Relaxed structures: amorphous Sb33Ge32S35

A learned potential made each cell by melting and quenching, and DFT then relaxed it at 0 K.

A cell of the glass, with its volume free (Ge31S34Sb32), relaxed in r2SCAN+rVV10:
97
Lattice="13.7491 0 0 0 13.7491 0 0 0 13.7491" pbc="T T T"
S 1.468 0.304 0.308
S 12.52 7.92 0.336
Ge 12.917 10.201 0.344
S 4.671 9.151 0.508
Ge 3.158 10.827 0.578
S 4.57 12.584 0.893
Ge 10.503 10.509 1.106
S 9.563 3.383 1.247
Ge 0.4 5.095 1.225
S 7.297 6.468 1.226
Sb 3.036 5.593 1.307
Ge 2.044 2.118 1.439
Ge 9.487 5.672 1.738
S 10.462 12.61 2.006
S 0.198 3.095 2.258
Sb 0.992 10.686 2.29
Sb 12.47 6.706 2.563
Ge 5.631 12.21 2.849
S 10.48 9.084 2.92
S 7.348 10.709 2.854
S 6.916 0.269 3.147
S 3.504 1.969 3.148
Sb 1.306 7.933 3.101
Sb 10.486 2.244 3.153
Ge 8.633 12.519 3.324
Ge 3.515 4.235 3.564
S 4.417 8.054 4.12
S 5.611 4.617 4.277
Ge 6.433 6.823 4.294
S 8.435 2.579 4.415
Sb 3.513 12.078 4.495
Sb 11.937 4.208 4.806
Sb 11.607 9.988 4.943
S 1.935 4.747 5.108
Sb 9.595 5.808 5.083
S 9.555 12.803 5.345
Ge 4.57 9.808 5.439
Sb 12.579 13.721 5.457
S 1.097 0.961 5.645
Sb 0.294 8.485 5.736
Ge 8.17 0.894 6.011
S 6.734 10.4 6.19
Ge 10.296 8.167 6.329
Ge 11.607 2.241 6.623
Sb 3.38 5.692 6.903
Sb 5.625 2.114 7.002
S 6.659 6.977 7.037
Sb 4.51 13.179 6.993
Sb 7.996 4.762 7.229
Sb 13.097 6.098 7.176
Ge 8.071 8.763 7.226
S 3.602 9.511 7.43
Sb 1.159 11.226 7.395
S 9.587 2.025 7.59
S 12.494 12.409 7.614
Ge 1.43 1.619 7.777
Ge 3.393 3.219 7.973
Ge 5.522 10.928 8.271
Sb 11.493 7.891 8.744
Sb 12.951 2.603 8.888
Sb 7.762 12.924 9.04
Sb 2.495 13.219 9.047
Sb 1.514 6.123 9.052
Sb 0.452 9.111 9.296
Ge 12.15 0.094 9.503
Ge 6.54 1.492 9.504
Sb 9.403 5.145 9.729
Sb 7.841 9.461 9.8
Sb 5.051 6.534 9.978
S 3.745 3.474 10.23
S 4.329 8.88 10.477
Ge 9.994 13.009 10.473
Ge 1.505 3.752 10.6
Ge 7.616 6.93 10.73
Ge 8.175 2.913 10.8
S 13.734 13.19 11.016
S 12.739 5.904 11.103
Sb 10.317 10.336 11.081
Sb 4.613 0.804 11.264
Sb 6.284 12.133 11.389
Ge 0.826 1.41 12.043
Ge 0.694 9.934 11.997
Ge 11.333 7.437 12.108
Sb 9.797 1.243 12.197
S 2.53 11.276 12.206
S 4.556 6.082 12.374
S 7.007 3.814 12.488
Ge 0.106 4.561 12.539
Ge 3.765 8.14 12.493
S 12.709 2.611 12.631
S 1.577 7.949 12.805
S 9.903 5.881 13.068
Ge 8.205 7.492 13.158
Ge 8.556 10.135 13.265
Sb 7.772 13.473 13.439
Sb 5.911 1.957 13.642
S 3.03 3.489 13.725

A cell of the glass, with its volume free (Ge33S36Sb34), relaxed in r2SCAN+rVV10:
103
Lattice="14.0337 0 0 0 14.0337 0 0 0 14.0337" pbc="T T T"
S 11.261 4.225 0.31
Ge 0.818 1.099 0.438
Ge 5.638 6.682 0.516
S 9.611 7.261 0.538
Ge 6.64 8.952 0.526
Sb 9.458 12.131 0.503
Sb 1.491 5.2 0.803
Ge 0.306 8.755 0.917
Ge 2.962 12.647 1.233
Ge 6.71 1.017 1.288
S 8.822 1.858 1.506
S 13.107 10.564 1.515
Ge 3.464 6.743 1.712
Sb 2.792 9.316 1.742
Sb 7.233 4.911 1.757
Sb 6.916 12.437 1.921
Sb 0.267 12.679 1.939
Sb 13.275 6.456 2.161
Sb 1.669 2.785 2.536
Sb 5.209 2.867 2.48
S 10.356 12.346 2.795
Sb 11.734 0.299 3.036
Ge 6.948 8.779 3.046
S 3.85 13.162 3.287
S 9.16 9.122 3.571
Sb 13.414 3.81 3.947
Ge 4.306 6.379 4.011
Sb 6.934 6.314 4.241
Ge 2.106 9.143 4.314
Ge 0.445 7.373 4.369
Sb 1.594 13.322 4.472
S 9.537 3.464 4.567
S 7.705 0.549 4.703
Sb 5.515 10.437 4.727
Ge 9.929 1.256 4.853
S 3.309 4.594 4.921
S 12.731 8.754 4.979
S 12.669 13.262 5.068
Sb 6.362 2.687 5.191
S 3.883 8.163 5.373
Ge 8.867 9.652 5.716
Ge 7.215 12.5 5.827
Sb 1.069 5.214 5.919
Sb 11.177 6.644 6.01
S 9.404 11.801 5.975
Sb 1.827 10.966 6.21
S 6.819 9.372 6.54
S 4.716 1.432 6.585
Ge 10.224 4.093 6.654
Sb 13.063 10.412 6.79
Sb 12.639 2.731 6.907
Sb 11.32 0.23 6.991
Sb 1.468 0.99 7.162
S 9.965 8.411 7.239
S 12.717 6.373 7.939
S 8.573 3.4 8.024
Sb 4.422 3.511 8.002
S 6.534 6.185 8.337
S 0.14 13.259 8.272
Sb 7.186 12.977 8.556
Ge 12.87 8.474 8.865
Sb 8.762 5.622 9.183
S 3.274 6.439 9.283
S 10.669 11.394 9.333
Sb 3.693 10.238 9.376
Ge 12.897 2.585 9.55
Sb 9.41 0.805 9.62
Sb 2.402 2.196 9.629
Sb 4.579 12.966 9.737
S 5.978 2.893 9.849
Ge 8.497 10.974 9.857
Ge 5.295 6.898 10.086
Ge 0.654 4.153 10.29
S 5.72 9.116 10.276
S 0.612 8.335 10.395
Sb 13.783 0.205 10.518
S 11.061 3.06 10.844
Sb 8.591 8.446 10.792
Ge 11.25 8.416 10.781
Sb 11.146 13.015 11.143
Ge 1.95 6.394 11.246
Ge 4.496 2.295 11.476
S 11.893 6.405 11.715
Sb 8.112 4.481 11.802
Ge 8.284 1.683 11.866
S 8.045 11.952 11.895
Ge 3.19 10.239 12.025
Ge 5.913 12.783 12.048
Ge 5.703 5.711 12.287
S 11.952 9.959 12.253
S 1.172 11.304 12.343
S 0.349 3.111 12.434
Ge 0.075 9.345 12.49
S 4.014 4.246 12.617
S 3.019 8.054 12.643
Ge 12.177 2.916 12.797
Ge 6.142 1.052 12.875
Ge 10.208 5.764 13.056
Ge 8.941 9.247 13.469
S 11.909 0.866 13.657
Ge 9.603 0.712 13.768
S 3.013 0.482 13.955
Sb 5.017 11.197 13.991

A cell of the glass, with its volume free (Ge31S34Sb32), relaxed in r2SCAN+rVV10:
97
Lattice="13.7991 0 0 0 13.7991 0 0 0 13.7991" pbc="T T T"
Sb 8.383 4.533 0.077
Ge 9.581 7.01 0.268
S 7.043 12.223 0.334
Sb 9.527 12.107 0.502
S 12.889 6.065 0.574
Sb 2.704 5.994 0.971
S 13.313 13.337 0.984
Ge 6.246 5.477 1.289
S 10.573 2.025 1.635
S 0.344 3.082 1.896
Sb 4.272 3.735 1.868
Ge 12.657 1.331 2.098
S 4.119 12.994 2.15
Ge 6.354 13.215 2.242
S 10.452 7.555 2.269
S 6.947 1.531 2.363
S 5.099 9.411 2.579
Sb 8.48 8.911 2.731
S 1.637 10.389 2.838
Ge 3.735 11.044 3.196
Ge 6.95 6.706 3.304
Sb 0.472 7.138 3.359
Ge 13.554 4.519 3.749
Ge 10.555 2.418 3.896
S 11.31 4.559 4.016
S 12.04 10.969 4.02
S 7.181 12.222 4.085
S 12.323 1.047 4.291
Ge 4.934 7.853 4.269
S 1.632 1.172 4.528
Sb 0.513 11.637 4.681
Sb 6.826 4.458 4.797
Ge 2.709 6.871 4.802
Sb 3.67 4.372 4.908
Ge 1.239 3.244 5.299
S 3.906 11.272 5.441
Sb 8.445 2.028 5.49
S 4.857 1.071 5.574
Ge 5.581 12.771 5.572
Sb 12.536 7.917 5.654
Sb 8.229 9.245 5.686
Sb 10.868 12.269 5.832
S 9.141 7.068 6.361
Ge 2.513 0.249 6.485
Sb 0.612 9.761 6.922
Ge 11.142 4.908 6.962
S 13.217 5.931 7.016
Sb 5.455 8.245 6.981
S 9.971 10.325 7.007
Sb 7.139 5.861 7.349
Sb 2.712 7.159 7.484
S 6.713 12.736 7.513
S 11.798 2.603 7.573
Ge 6.118 1.364 7.699
Sb 2.069 2.674 7.793
Ge 12.795 11.784 7.758
Ge 9.574 2.226 7.932
Sb 4.093 4.672 7.859
S 0.303 13.57 8.175
S 9.899 0.062 8.657
S 4.297 1.173 9.125
Sb 3.606 10.661 9.063
Ge 10.375 7.897 9.267
S 10.723 5.477 9.356
Ge 12.732 1.296 9.452
S 11.748 11.324 9.722
Ge 5.817 12.078 9.684
S 0.727 2.85 9.761
Ge 9.079 3.835 9.881
Sb 4.665 8.264 10.248
S 7.855 11.307 10.434
Sb 7.965 7.704 10.573
Ge 8.824 13.341 10.595
S 7.356 1.243 10.731
Sb 1.582 7.253 10.83
Ge 5.159 0.264 11.056
Sb 12.478 8.08 11.098
Ge 1.935 11.222 11.142
Ge 12.048 4.284 11.168
Sb 4.904 4.771 11.287
Ge 13.285 11.66 11.346
S 10.358 2.729 11.372
Ge 7.569 5.186 11.36
S 2.354 13.199 12.225
S 10.247 13.453 12.346
Sb 0.049 0.322 12.414
Sb 1.826 4.747 12.395
Ge 11.426 6.255 12.646
Sb 1.928 9.191 12.938
Sb 5.029 9.215 12.981
S 9.779 10.045 12.996
Sb 4.711 2.52 13.069
Ge 7.909 8.672 13.117
Sb 12.759 9.852 13.287
Ge 4.873 6.586 13.395
Ge 13.24 3.969 13.54
Sb 7.455 1.758 13.635

A cell of the glass, with its volume free (Ge33S36Sb34), relaxed in r2SCAN+rVV10:
103
Lattice="14.0723 0 0 0 14.0723 0 0 0 14.0723" pbc="T T T"
S 12.028 11.043 0.003
S 5.468 8.427 0.099
Ge 1.623 5.028 0.168
S 11.721 0.667 0.302
S 0.293 3.201 0.538
Ge 3.79 3.918 0.652
Ge 5.394 10.502 0.986
S 7.829 5.746 1.276
S 1.167 6.8 1.306
S 10.9 4.04 1.517
Sb 7.827 1.866 1.565
S 9.084 9.047 1.599
Sb 3.332 1.468 1.797
Ge 7.699 10.852 1.887
S 0.224 12.596 1.884
Ge 12.936 3.481 2.218
Sb 11.497 6.366 2.238
Sb 4.222 7.743 2.167
Ge 12.538 13.996 2.234
S 3.698 10.181 2.466
Sb 5.783 0.124 2.59
Ge 6.856 4.142 2.554
S 4.635 4.602 2.659
Ge 8.152 7.374 2.768
S 13.661 9.118 3.132
S 13.207 1.656 3.477
Ge 13.415 11.288 3.525
Ge 1.634 5.31 3.635
Sb 10.986 12.318 3.63
S 13.138 5.154 3.758
S 6.282 7.981 3.795
S 9.869 6.612 4.066
Sb 7.731 11.998 4.3
Sb 2.581 13.569 4.442
S 2.342 7.317 4.643
S 7.097 4.391 4.752
Ge 9.242 3.51 5.085
Ge 0.485 8.441 5.108
Sb 4.986 11.455 5.098
Ge 6.093 0.961 5.189
S 8.409 1.241 5.264
Ge 0.75 11.94 5.375
Sb 8.698 9.563 5.541
S 1.553 4.227 5.817
Ge 11.519 13.38 6.051
S 13.059 7.296 6.262
S 11.353 1.496 6.404
S 1.353 10.045 6.425
Sb 4.452 2.648 6.582
S 6.048 13.202 6.58
Sb 6.17 9.379 6.93
S 13.542 12.906 6.977
Sb 2.964 0.264 7.137
Sb 8.212 6.44 7.102
Ge 9.285 1.484 7.5
S 10.072 12.543 7.523
Sb 0.595 1.711 7.645
Sb 5.484 5.754 7.633
Ge 10.284 10.262 7.598
Ge 1.56 5.047 7.896
Sb 9.852 4.217 7.972
Ge 12.64 8.898 8.062
S 5.952 1.978 8.462
Sb 2.477 7.607 8.608
S 2.459 3.166 8.834
S 13.521 4.628 8.758
S 6.569 10.726 8.957
S 11.124 7.302 9.359
Ge 8.756 7.587 9.444
Ge 5.943 3.96 9.539
Ge 8.647 10.073 9.593
Sb 2.347 11.482 9.677
Ge 13.968 0.225 9.849
Sb 4.078 13.754 9.818
S 11.743 0.869 10.01
Sb 4.957 7.309 10.017
Sb 8.299 13.804 10.089
Ge 8.346 4.024 10.198
Sb 12.356 11.008 10.229
Ge 0.028 4.078 10.852
Sb 0.702 7.678 10.868
Ge 10.808 13.1 10.892
Ge 4.224 4.982 11.21
S 0.447 1.849 11.526
Ge 11.16 6.4 11.501
Sb 4.012 10.074 11.549
Sb 3.017 1.651 11.682
Sb 8.494 6.224 11.737
Sb 9.047 2.013 11.772
Ge 1.815 5.434 11.816
Sb 0.495 11.908 11.833
S 12.085 4.389 11.88
Sb 8.569 9.788 12.333
Ge 11.251 9.798 12.348
Sb 6.81 13.299 12.568
S 12.109 7.803 12.992
Sb 1.634 9.403 12.996
Sb 6.459 2.014 13.107
S 5.216 4.981 13.278
Ge 4.577 12.029 13.27
Ge 10.856 12.883 13.408
Sb 2.577 13.762 13.76
Ge 8.617 12.005 13.949

A cell of the glass, with its volume free (Ge31S34Sb32), relaxed in r2SCAN+rVV10:
97
Lattice="13.8979 0 0 0 13.8979 0 0 0 13.8979" pbc="T T T"
Ge 10.317 1.791 0.118
Sb 8.311 3.521 0.379
Sb 2.253 6.709 0.378
Sb 12.885 9.014 0.388
Sb 3.998 1.936 0.519
S 8.182 8.018 0.545
Sb 12.256 5.662 0.551
S 5.201 13.734 0.943
Ge 0.842 12.649 1.222
Ge 13.841 3.646 1.287
S 7.56 11.473 1.441
Ge 4.55 7.106 1.674
S 11.404 10.29 1.856
S 2.548 11.194 2.014
Sb 12.184 1.626 2.099
Sb 9.83 5.226 2.132
Ge 9.09 13.054 2.112
Sb 0.955 8.42 2.401
Ge 12.829 11.788 2.793
S 5.34 5.371 2.894
Ge 5.846 0.227 3.025
Ge 2.69 1.882 2.959
S 7.947 0.955 3.083
Sb 1.732 4.398 3.121
S 13.052 6.88 3.089
Ge 5.159 8.789 3.43
Ge 6.83 10.691 3.388
Ge 11.292 3.581 3.709
S 1.34 0.213 3.786
Ge 11.067 13.3 3.76
S 4.654 1.804 4.089
Sb 10.002 7.74 4.364
Sb 2.366 11.54 4.419
S 5.59 12.333 4.37
S 13.867 10.64 4.534
Ge 5.872 6.77 4.64
S 3.337 9.087 4.757
Sb 13.41 4.828 4.862
Ge 8.616 10.001 4.969
Sb 13.294 0.55 5.463
Ge 8.085 6.235 5.478
Sb 7.574 3.569 5.609
Ge 10.024 11.983 5.623
Ge 10.195 3.355 5.947
S 4.568 6.285 6.409
S 6.86 9.643 6.42
Sb 11.999 7.398 6.484
S 8.322 13.102 6.587
S 2.513 3.057 6.945
S 11.036 1.515 6.976
Sb 0.059 2.76 7.073
Ge 3.986 8.443 7.105
Sb 0.258 12.052 7.368
S 1.541 7.813 7.541
Ge 11.511 11.482 7.588
Sb 10.887 5.1 7.918
S 3.923 12.104 8.148
Sb 8.431 6.624 8.201
Ge 9.34 0.48 8.295
Sb 6.887 4.244 8.398
Sb 7.789 10.785 8.358
Ge 1.112 9.799 8.566
Sb 11.001 9.063 8.66
S 6.14 0.785 8.851
Sb 3.052 1.816 9.023
Ge 5.893 12.465 9.138
S 10.728 12.763 9.282
Ge 1.404 6.272 9.481
S 6.288 9.095 9.602
Sb 8.833 2.964 10.056
Ge 4.781 3.629 10.118
Ge 13.206 9.345 10.111
Sb 2.923 10.907 10.14
Sb 0.831 12.916 10.097
S 1.053 2.806 10.222
S 3.453 7.082 10.439
Sb 9.757 7.125 10.936
Sb 6.428 1.724 11.154
S 0.13 7.531 11.222
S 6.074 12.242 11.392
Sb 11.49 1.762 11.615
Ge 6.583 10.039 11.569
Sb 12.685 11.559 11.611
Sb 11.982 4.602 11.741
Ge 4.066 5.303 11.89
Ge 9.255 4.751 12.069
S 6.294 5.997 12.092
Ge 2.396 8.533 12.089
Ge 1.202 1.841 12.214
S 3.05 0.628 12.51
Sb 9.024 9.418 12.613
S 13.358 0.658 12.917
S 5.055 9.349 13.05
S 0.462 10.864 13.368
S 1.445 3.663 13.46
Ge 6.115 7.461 13.753
S 9.566 13.568 13.864

A cell of the glass, with its volume free (Ge33S36Sb34), relaxed in r2SCAN+rVV10:
103
Lattice="14.0496 0 0 0 14.0496 0 0 0 14.0496" pbc="T T T"
Sb 7.543 4.695 0.004
Ge 7.509 13.635 0.535
Sb 13.808 2.423 0.702
S 12.367 7.736 0.861
S 9.709 13.839 0.9
Ge 0.421 8.89 0.996
Sb 5.206 11.194 1.355
S 1.996 7.39 1.521
Ge 5.973 8.598 1.648
S 10.308 3.067 1.676
S 3.969 0.767 1.849
S 8.283 8.539 1.762
Ge 13.059 5.699 1.857
Ge 8.345 6.287 2.032
Sb 0.205 13.284 2.265
Ge 10.612 5.233 2.419
Ge 4.62 4.834 2.477
Ge 0.064 10.671 2.843
S 11.778 10.741 2.866
S 2.404 4.3 2.963
Sb 6.306 13.467 2.99
S 5.983 3.17 3.13
S 3.129 10.641 3.164
Ge 2.478 0.046 3.462
Ge 5.293 7.013 3.511
Ge 1.387 6.63 3.715
S 8.161 11.921 3.657
Ge 10.274 2.529 3.844
Sb 11.036 8.682 3.949
Ge 1.917 2.426 4.248
S 7.393 6.317 4.166
S 12.132 1.363 4.352
S 8.454 1.555 4.519
Ge 3.977 12.239 4.519
S 10.301 4.655 4.637
Ge 7.311 3.762 4.932
Sb 7.361 9.994 4.889
Sb 13.548 3.254 5.158
Sb 3.551 8.16 5.232
S 13.147 8.205 5.177
Sb 10.689 12.659 5.223
Sb 0.642 10.115 5.386
S 4.961 1.043 6.185
Ge 3.416 2.695 6.186
Sb 9.888 9.993 6.261
S 1.313 5.257 6.386
Ge 13.062 12.059 6.375
S 4.731 4.47 6.477
S 0.68 13.706 6.465
Ge 3.285 6.165 7.004
Sb 3.326 11.432 7.176
Ge 13.98 1.639 7.293
S 9.831 13.788 7.254
Sb 13.265 6.125 7.537
Sb 6.112 10.679 7.483
S 10.229 3.68 7.704
Sb 7.924 6.532 7.818
Sb 7.889 2.819 7.949
Ge 4.511 13.718 7.936
S 2.111 2.61 8.097
S 0.397 8.103 8.504
S 12.392 11.481 8.461
Sb 10.54 7.297 8.861
Sb 6.877 13.04 8.982
Ge 11.124 13.273 9.044
S 7.109 4.753 9.277
S 3.475 6.269 9.273
Sb 6.648 8.584 9.446
Ge 3.406 1.24 9.451
Sb 12.787 1.26 9.69
Ge 10.571 2.784 9.739
S 8.683 1.615 10.022
Sb 13.86 4.621 9.983
Ge 1.394 6.733 9.995
Sb 9.348 9.679 9.969
Sb 1.03 12.625 10.068
S 4.872 2.415 10.679
Sb 3.364 10.941 10.785
Ge 11.664 5.875 10.899
S 1.954 0.664 10.993
Sb 12.589 9.562 11.106
Ge 5.44 12.556 11.224
Sb 9.765 12.822 11.369
S 10.331 4.172 11.48
Sb 7.381 6.776 12.075
S 1.64 7.294 12.14
Ge 4.976 0.741 12.266
Ge 13.704 12.92 12.462
Ge 11.583 7.628 12.649
Ge 0.75 9.344 12.61
Sb 9.197 8.876 12.77
S 12.688 1.002 12.895
Ge 10.155 1.063 13.018
Sb 7.076 11.47 13.047
Sb 11.607 11.43 13.064
Sb 4.985 7.732 13.339
S 6.816 1.422 13.399
S 1.899 2.726 13.609
Sb 2.891 10.665 13.616
Ge 3 0.761 13.828
S 13.116 4.566 13.879
Sb 4.674 4.884 13.864
Ge 1.497 12.876 14.046
